Relaxed structures from a DFT study of these cases:
- an O vacancy with added H near the interface of amorphous HfO2 on amorphous In3GaZn2O8
- an O vacancy near the interface of amorphous HfO2 on amorphous In3GaZn2O8

They can include metastable forms and reference structures, such as a clean host or a free molecule. Learned potentials proposed many of the starting structures, and made any amorphous part.

A periodic cell (Ga10HHf40In30O159Zn20, charge +2, net moment 1 μB), relaxed in r2SCAN:
260
Lattice="11 0 0 0 11 0 0 0 26.6804" pbc="T T T"
O 4.375 5.722 0.347
In 1.738 9.248 0.298
O 5.094 10.977 0.516
Ga 0.84 4.074 0.748
O 3.487 8.244 0.738
O 10.513 5.381 0.914
In 9.627 1.824 0.954
Zn 5.071 1.85 1.075
O 0.417 7.769 1.136
O 7 5.278 1.428
Zn 6.912 7.373 1.443
O 7.44 9.645 1.491
O 8.861 7.327 1.589
In 9.632 9.377 1.808
O 0.571 2.608 1.91
O 0.714 10.189 1.937
In 1.859 0.944 2.04
O 1.942 5.026 2.006
In 4.862 9.486 1.974
In 3.663 6.48 2.12
Zn 7.232 0.393 2.303
In 8.88 5.25 2.329
O 3.561 2.151 2.394
Ga 0.741 6.441 2.417
O 9.248 0.396 2.481
O 6.399 2.241 2.524
Zn 5.921 4.097 2.464
O 9.127 3.185 2.748
O 5.39 7.587 2.772
O 3.137 10.394 2.959
Zn 3.02 3.77 3.314
O 2.128 7.308 3.317
O 4.59 4.994 3.484
O 5.797 10.677 3.55
O 10.519 5.878 3.671
Zn 4.291 0.874 3.783
In 1.571 9.219 3.756
O 10.288 9.067 3.905
Zn 7.755 2.408 3.95
In 10.969 3.41 3.955
O 0.695 1.286 4.224
O 7.892 5.615 4.222
In 9.97 0.114 4.513
In 5.771 6.56 4.658
In 9.247 7.355 4.671
O 1.847 3.845 4.84
O 8.023 0.663 4.929
O 7.286 8.063 4.905
In 6.647 9.916 5.326
O 3.519 1.383 5.42
O 7.043 3.072 5.645
O 9.779 3.655 5.632
O 3.865 6.876 5.745
Ga 8.07 4.635 5.829
O 1.879 9.168 5.821
In 1.553 1.371 6.173
In 2.601 5.244 6.201
O 6.297 5.46 6.338
O 4.746 9.702 6.359
O 10.73 0.083 6.503
O 9.885 7.973 6.546
Ga 3.402 8.425 6.598
Ga 4.241 0.429 6.822
Zn 5.468 3.565 6.805
In 7.618 1.418 6.923
Zn 0.312 9.2 6.953
O 7.475 10.349 7.198
O 5.557 1.555 7.388
O 8.786 5.35 7.421
O 0.985 5.572 7.419
O 3.782 4.157 7.47
In 10.538 4.022 7.644
O 2.708 0.407 7.818
O 0.834 2.34 7.911
Ga 9.101 7.102 7.915
O 9.062 2.317 8.056
Zn 6.437 6.035 8.131
O 2.966 8.1 8.419
In 10.324 0.583 8.526
O 6.334 4.04 8.745
O 7.507 7.587 8.739
O 0.523 9.745 8.863
Zn 1.361 6.691 8.952
In 7.01 9.7 9.083
Zn 2.109 2.071 9.342
O 10.357 7.024 9.27
Zn 5.387 1.315 9.379
In 2.634 9.981 9.406
In 4.343 4.452 9.493
O 4.892 10.39 9.596
O 7.254 1.125 9.681
In 8.002 3.307 9.686
O 5.307 6.405 9.735
O 9.063 10.007 9.707
O 9.999 4.255 9.79
O 3.987 2.462 9.896
O 2.663 5.626 10.133
Ga 10.504 8.777 10.245
O 10.395 1.222 10.476
In 3.694 7.395 10.574
O 2.289 0.535 10.711
O 1.288 7.859 10.727
Ga 9.727 5.914 10.766
In 6.936 7.093 11.042
O 1.612 3.016 11.146
O 7.912 5.264 11.096
In 8.52 0.514 11.222
O 6.583 9.131 11.153
O 9.113 7.653 11.327
In 10.568 3.045 11.567
O 3.453 9.161 11.596
Ga 5.074 10.156 11.562
O 8.437 2.66 11.721
Zn 0.73 0.386 11.78
In 3.538 1.956 11.93
In 2.03 4.853 11.997
O 10.812 9.681 12.018
O 4.012 4.079 12.121
O 5.416 0.917 12.235
O 10.81 5.247 12.179
O 5.153 6.828 12.443
Zn 7.837 4.16 12.73
In 1.397 8.399 12.748
O 10.809 1.505 13.094
In 9.111 8.776 13.095
O 8.109 10.707 13.068
Ga 4.877 5.195 13.252
O 2.188 6.479 13.439
O 2.583 1.005 13.55
O 5.15 9.898 13.666
O 6.354 4.271 13.842
O 1.237 3.929 13.92
O 10.689 7.622 13.912
O 7.572 7.652 13.88
Zn 5.715 8.068 13.881
H 8.935 4.598 13.985
Hf 6.323 0.451 14.209
Hf 0.224 5.729 14.261
Zn 3.345 10.401 14.339
Zn 9.721 0.705 14.565
Hf 1.162 2.051 14.64
O 2.236 8.791 14.692
O 4.197 5.317 15.004
O 5.167 1.955 15.095
O 9.449 5.335 15.245
O 8.039 0.51 15.394
Zn 7.927 6.677 15.441
Hf 3.08 7.024 15.416
O 0.426 10.977 15.377
O 10.342 2.467 15.496
O 4.867 7.983 15.657
Hf 5.698 3.934 15.8
O 1.315 6.05 15.974
O 2.4 2.357 16.218
O 5.833 10.778 16.174
O 3.078 10.722 16.296
O 7.398 2.855 16.412
O 6.726 5.516 16.456
Hf 9.236 3.703 16.564
Hf 1.312 9.797 16.651
Hf 4.299 1.203 16.858
O 7.659 7.953 16.986
Hf 5.799 8.943 17.186
Hf 7.74 0.908 17.317
O 4.527 3.438 17.361
O 2.559 7.843 17.355
O 10.775 8.224 17.366
O 0.154 4.173 17.566
O 9.457 10.726 17.68
Hf 2.044 3.336 17.903
Hf 0.878 6.574 17.923
O 8.743 4.865 18.129
O 9.236 2.171 18.182
O 5.91 1.294 18.306
Hf 9.03 8.817 18.334
Hf 7.068 6.059 18.39
O 5.348 7.423 18.471
O 4.503 9.92 18.52
O 7.21 10.037 18.496
O 1.254 10.71 18.457
O 3.333 1.855 18.676
O 2.251 5.166 18.813
O 0.873 2.192 19.11
Hf 10.48 0.6 19.234
O 6.017 4.779 19.332
Hf 3.672 8.181 19.448
Hf 5.21 2.998 19.469
Hf 10.121 3.751 19.457
O 8.354 7.245 19.515
O 10.734 5.898 19.571
O 1.529 7.693 19.73
O 10.051 9.483 19.969
Hf 5.905 10.734 20.043
Hf 2.488 0.689 20.123
O 6.817 2.404 20.491
O 4.503 1.05 20.735
O 9.816 1.993 20.679
O 8.69 4.537 20.666
O 3.648 6.604 20.736
O 2.699 9.722 20.741
Hf 1.57 5.756 20.762
O 5.078 9.067 20.919
O 0.608 0.203 21.011
O 0.489 4.004 21.081
O 4.28 3.706 21.157
Hf 9.308 6.365 21.174
Hf 0.694 9.09 21.225
O 7.353 10.645 21.368
O 2.28 1.934 21.739
O 0.138 6.99 21.907
Hf 7.522 3.458 21.967
Hf 0.282 2.13 22.126
O 8.041 7.618 22.112
Hf 4.441 5.495 22.281
O 6.447 5.183 22.386
O 2.287 5.629 22.622
Hf 3.913 9.132 22.633
Hf 4.15 2.151 22.674
Hf 8.207 9.533 22.686
O 1.974 8.573 22.838
O 10.229 9.405 22.794
O 4.195 0.034 23.124
O 8.898 5.364 23.06
O 6.211 2.35 23.224
O 8.94 2.601 23.248
O 4.835 7.372 23.295
O 0.598 0.671 23.736
O 4.064 4.039 23.653
O 0.461 3.25 23.829
Hf 7.283 6.58 23.821
Hf 1.371 6.888 23.892
O 7.283 8.643 24.284
O 8.63 10.921 24.254
Hf 9.747 4.205 24.547
O 3.219 1.829 24.571
Hf 7.534 1.696 24.671
Hf 10.513 10.242 24.718
O 6.141 0.189 24.921
O 10.948 5.905 24.923
O 3.768 9.189 24.866
O 5.771 5.782 25
O 2.82 6.309 25.1
Hf 4.134 0.114 25.279
Hf 1.188 1.882 25.291
O 0.6 8.502 25.26
O 8.049 3.509 25.455
O 8.427 6.242 25.489
Hf 3.873 4.301 25.625
Hf 4.514 7.374 25.617
Hf 7.283 9.895 26.102
O 10.858 0.549 26.22
O 10.601 3.111 26.196
O 9.294 9.142 26.225
O 5.309 3.121 26.348
O 2.176 3.502 26.293
Zn 6.768 4.661 26.308
Hf 10.037 7.107 26.373
O 2.398 0.299 26.524
O 7.937 0.963 26.634
O 6.06 8.279 26.582

A periodic cell (Ga10HHf40In30O159Zn20, charge +3), relaxed in r2SCAN:
260
Lattice="11 0 0 0 11 0 0 0 26.6804" pbc="T T T"
In 1.746 9.247 0.304
O 4.382 5.717 0.351
O 5.111 10.968 0.513
O 3.491 8.237 0.742
Ga 0.842 4.072 0.751
O 10.516 5.378 0.908
In 9.629 1.819 0.954
Zn 5.082 1.842 1.073
O 0.425 7.762 1.137
O 7.003 5.271 1.428
Zn 6.917 7.367 1.448
O 7.45 9.641 1.496
O 8.867 7.321 1.584
In 9.639 9.371 1.81
O 0.575 2.604 1.907
O 0.721 10.181 1.942
In 1.863 0.94 2.043
O 1.946 5.019 2.013
In 4.867 9.477 1.973
In 3.67 6.473 2.126
Zn 7.242 0.383 2.315
In 8.886 5.245 2.323
O 3.566 2.147 2.387
Ga 0.75 6.439 2.419
O 9.259 0.39 2.478
O 6.398 2.229 2.528
Zn 5.926 4.088 2.464
O 9.132 3.18 2.74
O 5.397 7.58 2.778
O 3.146 10.39 2.957
Zn 3.025 3.76 3.312
O 2.137 7.299 3.326
O 4.595 4.983 3.488
O 5.801 10.663 3.551
O 10.527 5.866 3.668
Zn 4.305 0.874 3.768
In 1.586 9.212 3.758
Zn 7.767 2.4 3.937
In 10.977 3.407 3.941
O 10.299 9.055 3.909
O 0.704 1.282 4.216
O 7.901 5.602 4.219
In 9.985 0.104 4.505
In 5.784 6.543 4.654
In 9.26 7.343 4.67
O 1.854 3.821 4.846
O 8.032 0.643 4.909
O 7.298 8.042 4.916
In 6.652 9.894 5.315
O 3.534 1.374 5.411
O 7.058 3.057 5.634
O 9.794 3.656 5.623
Ga 8.082 4.621 5.822
O 3.883 6.859 5.753
O 1.898 9.153 5.825
In 1.568 1.385 6.157
In 2.612 5.234 6.187
O 6.307 5.438 6.333
O 4.761 9.686 6.373
O 10.756 0.067 6.494
O 9.902 7.944 6.552
Ga 3.417 8.408 6.599
Ga 4.251 0.416 6.807
Zn 5.475 3.546 6.779
In 7.628 1.392 6.89
Zn 0.324 9.179 6.942
O 7.495 10.327 7.182
O 5.572 1.539 7.375
O 8.789 5.321 7.432
O 1.004 5.561 7.422
O 3.786 4.127 7.452
In 10.56 4.013 7.622
O 2.725 0.419 7.817
O 0.847 2.332 7.909
Ga 9.109 7.078 7.916
O 9.09 2.283 8.011
Zn 6.452 6.017 8.121
O 2.979 8.089 8.428
In 10.347 0.559 8.51
O 6.345 4.015 8.733
O 7.513 7.571 8.739
O 0.538 9.72 8.864
Zn 1.359 6.662 8.963
In 7.014 9.687 9.061
Zn 2.143 2.062 9.319
O 10.351 6.989 9.286
Zn 5.401 1.315 9.359
In 2.65 9.983 9.387
In 4.355 4.446 9.458
In 8.039 3.26 9.604
O 4.904 10.39 9.596
O 7.271 1.106 9.661
O 5.312 6.395 9.722
O 9.073 9.971 9.697
O 9.999 4.228 9.787
O 4.01 2.463 9.907
O 2.682 5.6 10.144
Ga 10.512 8.744 10.235
O 10.384 1.203 10.461
In 3.693 7.392 10.547
O 2.3 0.529 10.704
O 1.286 7.813 10.735
Ga 9.703 5.874 10.779
In 6.935 7.097 11.02
O 1.631 3.007 11.138
O 7.872 5.239 11.069
In 8.519 0.46 11.203
O 6.603 9.144 11.155
O 9.099 7.614 11.339
In 10.58 3.023 11.548
O 3.458 9.156 11.584
Ga 5.082 10.161 11.552
Zn 0.73 0.364 11.749
O 8.442 2.617 11.7
In 3.546 1.944 11.927
In 2.07 4.82 12.002
O 10.813 9.657 12.006
O 5.448 0.931 12.234
O 4.071 4.059 12.178
O 10.744 5.18 12.217
O 5.141 6.842 12.435
Zn 7.437 3.949 12.456
In 1.407 8.395 12.735
O 10.835 1.492 13.069
In 9.117 8.756 13.094
O 8.145 10.709 13.087
Ga 4.88 5.236 13.289
O 2.16 6.456 13.439
O 2.598 1.006 13.553
O 5.142 9.918 13.659
O 1.286 3.923 13.916
O 6.467 4.439 13.903
O 10.687 7.594 13.911
O 7.555 7.667 13.878
Zn 5.694 8.094 13.857
Hf 6.323 0.465 14.212
Hf 0.27 5.718 14.235
H 8.716 4.948 14.32
Zn 3.34 10.399 14.341
Zn 9.707 0.717 14.522
Hf 1.167 2.041 14.635
O 2.233 8.787 14.676
O 9.285 5.248 15.048
O 4.188 5.33 15.022
O 5.181 1.989 15.089
O 0.413 0.012 15.391
O 8.032 0.57 15.393
O 10.318 2.528 15.403
Hf 3.07 7.05 15.444
Zn 7.762 6.76 15.485
O 4.864 7.996 15.655
Hf 5.675 3.955 15.846
O 1.274 6.064 15.981
O 2.395 2.351 16.223
O 5.834 10.797 16.176
O 3.076 10.717 16.295
O 7.368 2.885 16.451
O 6.657 5.562 16.5
Hf 9.235 3.647 16.614
Hf 1.294 9.823 16.669
Hf 4.281 1.212 16.859
O 7.643 7.994 17.012
Hf 5.772 8.964 17.208
Hf 7.707 0.904 17.321
O 2.55 7.859 17.347
O 4.497 3.46 17.374
O 10.768 8.254 17.377
O 0.15 4.155 17.55
O 9.435 10.756 17.698
Hf 2.049 3.345 17.907
Hf 0.871 6.602 17.94
O 8.783 4.972 18.045
O 9.228 2.2 18.169
O 5.888 1.306 18.305
Hf 7.072 6.081 18.43
Hf 9.024 8.842 18.357
O 5.344 7.442 18.49
O 4.489 9.939 18.531
O 7.191 10.057 18.507
O 1.24 10.735 18.46
O 3.325 1.854 18.675
O 2.238 5.179 18.81
O 0.87 2.215 19.123
Hf 10.472 0.619 19.254
O 6.029 4.772 19.331
Hf 5.206 3.001 19.49
Hf 10.145 3.785 19.471
O 8.355 7.279 19.54
Hf 3.675 8.201 19.481
O 10.739 5.912 19.573
O 1.533 7.711 19.733
O 10.053 9.513 19.976
Hf 2.481 0.711 20.143
Hf 5.9 10.752 20.064
O 6.817 2.397 20.491
O 8.657 4.564 20.606
O 4.495 1.068 20.745
O 9.807 2.026 20.676
O 3.648 6.61 20.742
Hf 1.577 5.775 20.773
O 2.689 9.744 20.753
O 5.069 9.08 20.929
O 0.597 0.223 21.021
O 0.474 4.029 21.093
O 4.274 3.717 21.161
Hf 9.311 6.369 21.189
Hf 0.69 9.106 21.244
O 7.351 10.645 21.379
O 2.271 1.954 21.753
O 0.143 7.003 21.905
Hf 7.543 3.462 21.964
Hf 0.269 2.141 22.147
O 8.051 7.618 22.128
Hf 4.446 5.503 22.296
O 6.452 5.182 22.385
O 2.29 5.634 22.628
Hf 4.151 2.163 22.688
Hf 3.911 9.141 22.657
Hf 8.204 9.536 22.703
O 1.974 8.581 22.846
O 10.229 9.408 22.8
O 8.901 5.338 23.034
O 4.193 0.045 23.13
O 6.222 2.36 23.213
O 8.959 2.598 23.243
O 4.836 7.377 23.298
O 0.592 0.679 23.741
O 4.07 4.046 23.661
O 0.472 3.261 23.838
Hf 7.287 6.575 23.826
Hf 1.379 6.892 23.906
O 7.278 8.64 24.294
O 8.634 10.922 24.259
O 3.224 1.838 24.581
Hf 9.751 4.211 24.557
Hf 7.537 1.696 24.669
Hf 10.515 10.243 24.73
O 6.145 0.193 24.915
O 10.953 5.907 24.921
O 3.776 9.193 24.871
O 5.776 5.784 25.003
O 2.825 6.311 25.108
Hf 4.14 0.12 25.286
Hf 1.192 1.883 25.298
O 0.605 8.504 25.265
O 8.047 3.51 25.445
O 8.445 6.225 25.473
Hf 3.873 4.298 25.635
Hf 4.522 7.373 25.626
Hf 7.282 9.899 26.11
O 10.866 0.544 26.228
O 10.6 3.106 26.195
O 9.294 9.139 26.224
O 5.313 3.116 26.348
O 2.175 3.503 26.298
Zn 6.766 4.652 26.31
Hf 10.043 7.109 26.375
O 2.405 0.298 26.528
O 7.939 0.965 26.632
O 6.064 8.277 26.594

A periodic cell (Ga10HHf40In30O159Zn20, charge +3), relaxed in r2SCAN:
260
Lattice="11 0 0 0 11 0 0 0 26.6804" pbc="T T T"
O 4.377 5.729 0.35
In 1.743 9.257 0.302
O 5.105 10.979 0.515
Ga 0.844 4.083 0.748
O 3.492 8.251 0.743
O 10.518 5.39 0.911
In 9.632 1.83 0.953
Zn 5.084 1.854 1.071
O 0.422 7.777 1.139
O 7.003 5.283 1.431
Zn 6.919 7.379 1.444
O 7.445 9.651 1.496
O 8.868 7.336 1.593
In 9.641 9.384 1.81
O 0.578 2.615 1.906
O 0.725 10.196 1.942
In 1.868 0.951 2.043
O 1.947 5.032 2.01
In 4.87 9.492 1.979
In 3.671 6.487 2.126
Zn 7.242 0.394 2.316
In 8.887 5.258 2.325
O 3.572 2.158 2.391
Ga 0.749 6.45 2.418
O 9.259 0.401 2.479
O 6.402 2.241 2.526
Zn 5.927 4.1 2.467
O 9.136 3.193 2.741
O 5.4 7.594 2.777
O 3.15 10.403 2.963
Zn 3.027 3.775 3.307
O 2.137 7.311 3.326
O 4.596 4.999 3.49
O 5.806 10.679 3.561
O 10.53 5.879 3.671
Zn 4.307 0.887 3.778
In 1.589 9.225 3.76
Zn 7.77 2.413 3.935
In 10.981 3.419 3.943
O 10.304 9.072 3.909
O 0.712 1.294 4.22
O 7.905 5.624 4.219
In 9.991 0.12 4.505
In 5.787 6.564 4.655
In 9.262 7.362 4.668
O 1.858 3.837 4.843
O 8.04 0.663 4.918
O 7.301 8.063 4.927
In 6.663 9.918 5.33
O 3.54 1.383 5.425
O 7.057 3.079 5.628
O 9.793 3.659 5.624
Ga 8.086 4.64 5.819
O 3.885 6.88 5.752
O 1.906 9.179 5.828
In 1.575 1.387 6.164
In 2.616 5.251 6.18
O 6.312 5.457 6.333
O 4.773 9.703 6.389
O 10.758 0.084 6.497
O 9.908 7.971 6.549
Ga 3.422 8.427 6.605
Ga 4.263 0.433 6.825
Zn 5.482 3.569 6.785
In 7.642 1.431 6.892
Zn 0.334 9.2 6.95
O 7.504 10.366 7.2
O 5.585 1.562 7.384
O 3.789 4.148 7.45
O 8.8 5.342 7.424
O 1.011 5.568 7.422
In 10.562 4.022 7.623
O 2.739 0.429 7.838
O 0.853 2.339 7.914
Ga 9.124 7.093 7.91
O 9.088 2.314 8.037
Zn 6.456 6.035 8.121
O 2.98 8.099 8.43
In 10.342 0.583 8.51
O 6.35 4.048 8.743
O 7.527 7.583 8.738
O 0.545 9.749 8.872
Zn 1.384 6.676 8.957
In 7.028 9.69 9.067
Zn 2.158 2.065 9.316
O 10.378 7.016 9.271
Zn 5.421 1.335 9.364
In 2.667 9.985 9.407
In 4.35 4.469 9.455
O 4.944 10.41 9.598
O 7.284 1.194 9.724
In 8.034 3.303 9.658
O 5.31 6.42 9.72
O 9.074 10.01 9.704
O 10.016 4.249 9.784
O 4.021 2.482 9.9
O 2.678 5.606 10.168
Ga 10.519 8.771 10.229
O 10.399 1.221 10.467
In 3.692 7.388 10.587
O 2.317 0.542 10.716
O 1.302 7.842 10.737
Ga 9.74 5.899 10.767
In 6.938 7.101 11.011
O 7.909 5.261 11.071
In 8.534 0.504 11.224
O 1.652 3.013 11.159
O 6.636 9.152 11.166
O 9.115 7.632 11.308
In 10.613 3.04 11.535
O 3.483 9.178 11.573
Ga 5.109 10.163 11.557
Zn 0.73 0.361 11.728
O 8.503 2.673 11.786
In 3.576 1.96 11.916
In 2.045 4.836 12.046
O 10.812 9.665 12.014
O 5.461 0.932 12.246
O 4.029 4.062 12.206
O 10.777 5.212 12.208
O 5.153 6.838 12.434
Zn 7.628 4.098 12.589
In 1.376 8.364 12.752
O 10.834 1.47 13.091
In 9.104 8.729 13.072
O 8.193 10.709 13.101
Ga 4.881 5.23 13.286
O 2.191 6.46 13.458
O 2.653 1.006 13.563
O 5.176 9.906 13.653
O 6.422 4.395 13.901
O 10.677 7.598 13.916
O 7.561 7.652 13.886
Zn 5.711 8.071 13.883
O 1.173 3.873 13.954
Hf 6.318 0.478 14.228
Hf 0.165 5.692 14.299
Zn 3.384 10.355 14.347
H 9.89 2.89 14.445
Zn 9.7 0.506 14.467
Hf 1.23 1.948 14.609
O 2.208 8.806 14.676
O 4.204 5.338 15.036
O 5.167 1.988 15.096
O 9.402 5.27 15.174
O 10.157 2.544 15.308
O 0.406 0.056 15.405
O 8.033 0.554 15.397
Zn 7.939 6.649 15.418
Hf 3.045 7.034 15.412
O 4.835 8.003 15.647
Hf 5.669 3.949 15.828
O 1.297 6.052 15.992
O 2.368 2.358 16.219
O 5.801 10.792 16.157
O 3.054 10.741 16.281
O 7.35 2.86 16.453
O 6.798 5.472 16.49
Hf 9.098 3.855 16.638
Hf 1.304 9.807 16.679
Hf 4.285 1.212 16.872
O 7.632 7.953 16.983
Hf 5.78 8.963 17.174
Hf 7.742 0.935 17.325
O 2.515 7.905 17.332
O 4.497 3.454 17.368
O 10.75 8.25 17.356
O 0.095 4.121 17.524
O 9.45 10.74 17.681
Hf 2.009 3.348 17.898
Hf 0.865 6.619 17.933
O 9.237 2.195 18.143
O 8.724 4.92 18.207
O 5.895 1.304 18.306
Hf 9.003 8.834 18.336
Hf 7.013 6.121 18.419
O 5.318 7.44 18.456
O 4.49 9.94 18.506
O 7.194 10.052 18.482
O 1.249 10.717 18.458
O 3.314 1.864 18.67
O 2.217 5.177 18.791
O 0.865 2.197 19.117
Hf 10.469 0.603 19.244
O 5.994 4.8 19.334
Hf 5.196 3.012 19.481
Hf 10.131 3.751 19.476
O 8.331 7.27 19.527
Hf 3.658 8.213 19.47
O 10.732 5.906 19.562
O 1.526 7.712 19.724
O 10.046 9.495 19.96
Hf 5.895 10.75 20.042
Hf 2.479 0.713 20.139
O 6.811 2.424 20.483
O 4.495 1.067 20.734
O 9.805 1.998 20.67
O 8.706 4.535 20.689
O 3.64 6.609 20.722
O 2.686 9.743 20.745
Hf 1.565 5.767 20.763
O 5.061 9.079 20.91
O 0.596 0.213 21.014
O 0.493 4.008 21.078
O 4.265 3.717 21.158
Hf 9.301 6.373 21.184
Hf 0.681 9.104 21.237
O 7.346 10.648 21.357
O 2.268 1.943 21.752
O 0.134 7 21.896
Hf 7.515 3.469 21.975
Hf 0.266 2.134 22.143
O 8.038 7.63 22.116
Hf 4.437 5.512 22.286
O 6.445 5.196 22.384
O 2.284 5.643 22.619
Hf 3.906 9.146 22.647
Hf 4.146 2.166 22.685
Hf 8.2 9.547 22.69
O 1.969 8.583 22.838
O 10.224 9.413 22.794
O 4.195 0.047 23.125
O 8.897 5.381 23.067
O 6.209 2.357 23.222
O 8.95 2.611 23.24
O 4.829 7.385 23.288
O 0.593 0.682 23.738
O 4.065 4.054 23.654
O 0.467 3.262 23.83
Hf 7.284 6.593 23.829
Hf 1.373 6.897 23.902
O 7.279 8.656 24.286
O 8.632 10.934 24.25
Hf 9.751 4.214 24.549
O 3.222 1.841 24.575
Hf 7.535 1.704 24.675
Hf 10.51 10.249 24.726
O 6.143 0.199 24.92
O 10.947 5.915 24.924
O 3.769 9.199 24.866
O 5.769 5.794 25
O 2.821 6.319 25.102
Hf 4.138 0.125 25.284
Hf 1.191 1.89 25.296
O 0.602 8.511 25.261
O 8.047 3.522 25.445
O 8.425 6.256 25.496
Hf 3.878 4.308 25.629
Hf 4.515 7.383 25.627
Hf 7.281 9.906 26.109
O 10.863 0.553 26.223
O 10.602 3.117 26.194
O 9.293 9.152 26.226
O 5.316 3.127 26.344
O 2.178 3.512 26.292
Zn 6.772 4.672 26.309
Hf 10.038 7.117 26.376
O 2.403 0.308 26.525
O 7.941 0.974 26.632
O 6.064 8.285 26.586
